Relaxed point defects in PGaSrCaN4 (I-4)

Each is one defect in a periodic cell, named by the atoms that it adds and removes. Nearby atoms may have rearranged, and its site needn't be the most stable one. Unless it was free, the lattice is the bulk crystal's, which may come from another functional.

Si in place of one P atom (Ca8Ga8N32P7SiSr8, charge -1), relaxed in r2SCAN:
64
Lattice="5.4402 5.4402 -6.9704 5.4402 5.4402 6.9704 5.4402 -5.4402 -6.9704" pbc="T T T"
P 8.184 2.662 -10.448
N 8.929 1.419 -9.633
Ga 8.131 -0.085 -8.707
Ca 10.733 2.754 -8.75
N 6.494 0.758 -7.994
N 9.601 -0.818 -7.655
N 9.614 4.628 -7.678
N 14.976 4.567 -7.656
Sr 8.044 -2.794 -6.984
P 10.851 0.048 -6.971
Sr 13.477 2.643 -6.984
Sr 8.042 2.666 -6.99
N 10.1 1.282 -6.15
N 6.246 -1.045 -6.047
N 6.309 4.337 -6.001
N 11.677 4.392 -6.039
Ca 8.292 5.393 -5.255
Ca 13.764 5.409 -5.317
Ga 5.443 -2.642 -5.225
Ca 8.301 -0.053 -5.23
Ga 5.486 2.789 -5.216
Ga 10.901 2.787 -5.219
N 7.101 -3.486 -4.526
N 7.101 1.908 -4.474
N 12.538 1.962 -4.513
N 3.994 3.545 -4.183
N 9.425 3.519 -4.187
N 4.008 -1.901 -4.122
Sr 5.567 0.052 -3.509
P 8.19 2.65 -3.477
P 2.756 2.669 -3.494
Sr 5.555 5.494 -3.545
Sr 11.003 5.483 -3.505
P 8.179 8.102 -3.495
N 3.536 1.415 -2.73
N 8.933 6.864 -2.675
N 7.328 -1.678 -2.597
N 8.951 1.431 -2.643
N 7.352 3.758 -2.561
N 12.797 3.746 -2.546
Ga 2.703 -0.06 -1.755
Ca 5.302 2.748 -1.766
Ga 8.136 -0.101 -1.732
Ca 10.754 2.728 -1.666
Ga 8.124 5.363 -1.745
Ca 10.73 8.21 -1.731
N 1.13 0.803 -1.076
N 6.5 0.753 -1.03
N 6.485 6.196 -1.039
N 9.589 4.643 -0.681
P 5.414 0.047 -0.007
Si 10.869 0.048 -0.004
Sr 8.036 2.662 -0.042
P 10.847 5.493 0.008
N 4.667 1.294 0.803
N 10.057 1.372 0.804
N 10.102 6.722 0.835
N 6.252 4.399 0.928
Ga 5.474 2.793 1.749
Ca 8.305 5.403 1.776
N 7.107 1.953 2.453
N 4.001 3.519 2.794
Sr 5.557 5.506 3.49
N 7.345 3.759 4.409

Si in place of one P atom (Ca8Ga8N32P7SiSr8, charge +1), loosely relaxed in r2SCAN:
64
Lattice="5.4402 5.4402 -6.9704 5.4402 5.4402 6.9704 5.4402 -5.4402 -6.9704" pbc="T T T"
P 8.206 2.655 -10.497
N 8.951 1.482 -9.603
Ga 8.104 -0.032 -8.71
Ca 10.776 2.761 -8.705
N 6.353 -4.521 -7.965
N 6.458 0.809 -8.028
N 9.566 -0.793 -7.678
N 9.589 4.601 -7.659
N 14.804 4.6 -7.491
Sr 8.028 -2.763 -7.033
P 10.83 0.015 -6.967
Sr 8.06 2.597 -6.95
Sr 13.456 2.578 -6.974
N 10.122 1.225 -6.075
N 6.316 -0.929 -6.013
N 6.288 4.305 -6.01
N 11.652 4.355 -6.049
Ga 5.627 -2.549 -5.266
Ga 5.476 2.759 -5.191
Ga 10.903 2.772 -5.201
Ca 13.624 5.247 -5.178
Ca 8.274 5.365 -5.225
Ca 8.305 -0.063 -5.096
N 7.128 -3.513 -4.513
N 7.088 1.921 -4.466
N 12.569 1.952 -4.49
N 4.002 -2.003 -4.343
N 4.037 3.51 -4.129
N 9.43 3.495 -4.15
Sr 5.511 0.102 -3.527
P 8.175 2.627 -3.458
P 2.75 2.697 -3.464
Sr 10.93 5.551 -3.5
P 8.188 8.097 -3.471
Sr 5.565 5.454 -3.405
N 8.927 1.376 -2.661
N 7.307 -1.644 -2.648
N 12.773 3.855 -2.645
N 8.896 6.883 -2.595
N 3.466 1.506 -2.547
N 7.372 3.73 -2.509
Ca 10.698 2.848 -1.904
Ga 2.79 -0.083 -1.77
Ca 10.706 8.229 -1.755
Ga 8.064 -0.099 -1.731
Ga 8.132 5.343 -1.701
Ca 5.334 2.763 -1.647
N 6.462 0.749 -1.007
N 6.476 6.178 -1.013
N 9.612 4.642 -0.651
P 5.391 0.036 0.015
Sr 8.148 2.586 -0.047
P 10.861 5.531 0.016
Si 10.799 10.757 -0.01
N 10.677 1.619 0.199
N 4.631 1.253 0.846
N 6.244 4.305 0.849
N 10.084 6.729 0.854
Ca 8.275 5.336 1.649
Ga 5.475 2.756 1.738
N 7.117 1.916 2.453
N 4.051 3.487 2.859
Sr 5.562 5.528 3.397
N 7.368 3.847 4.318

Si in place of one P atom (Ca8Ga8N32P7SiSr8, atomic moments summing to 0.7 μB), loosely relaxed in r2SCAN:
64
Lattice="5.4402 5.4402 -6.9704 5.4402 5.4402 6.9704 5.4402 -5.4402 -6.9704" pbc="T T T"
P 8.186 2.664 -10.443
N 8.928 1.418 -9.631
Ga 8.134 -0.084 -8.701
Ca 10.736 2.75 -8.732
N 6.502 0.761 -7.984
N 9.617 4.632 -7.678
N 14.973 4.556 -7.658
N 9.6 -0.82 -7.648
Sr 8.056 -2.799 -6.972
P 10.852 0.046 -6.968
Sr 13.477 2.631 -6.984
Sr 8.053 2.667 -6.996
N 10.106 1.288 -6.157
N 6.25 -1.054 -6.048
N 6.313 4.336 -6.007
N 11.685 4.386 -6.044
Ca 8.307 -0.057 -5.254
Ca 13.753 5.415 -5.306
Ga 5.447 -2.643 -5.218
Ga 5.479 2.776 -5.219
Ga 10.908 2.787 -5.221
Ca 8.305 5.393 -5.218
N 7.095 -3.493 -4.523
N 7.108 1.916 -4.47
N 12.539 1.954 -4.511
N 3.998 3.535 -4.189
N 9.44 3.516 -4.175
N 4.012 -1.904 -4.117
Sr 5.574 0.038 -3.496
P 2.753 2.661 -3.496
P 8.199 2.664 -3.47
Sr 5.546 5.496 -3.523
Sr 11.014 5.483 -3.5
P 8.178 8.098 -3.498
N 3.538 1.417 -2.726
N 8.938 1.426 -2.65
N 8.934 6.861 -2.682
N 7.328 -1.686 -2.594
N 7.35 3.764 -2.564
N 12.806 3.742 -2.547
Ga 2.72 -0.067 -1.762
Ca 5.303 2.751 -1.753
Ga 8.129 -0.108 -1.727
Ca 10.764 2.732 -1.651
Ga 8.13 5.365 -1.748
Ca 10.728 8.202 -1.747
N 1.138 0.778 -1.052
N 6.506 0.758 -1.022
N 6.489 6.188 -1.037
N 9.601 4.649 -0.692
P 5.419 0.044 -0.002
Si 10.847 0.039 0.001
Sr 8.029 2.677 -0.036
P 10.857 5.487 0.008
N 4.672 1.284 0.814
N 10.058 1.378 0.794
N 10.105 6.703 0.85
N 6.25 4.4 0.935
Ga 5.472 2.789 1.753
Ca 8.301 5.393 1.795
N 7.106 1.957 2.461
N 3.992 3.519 2.784
Sr 5.549 5.499 3.478
N 7.344 3.763 4.41
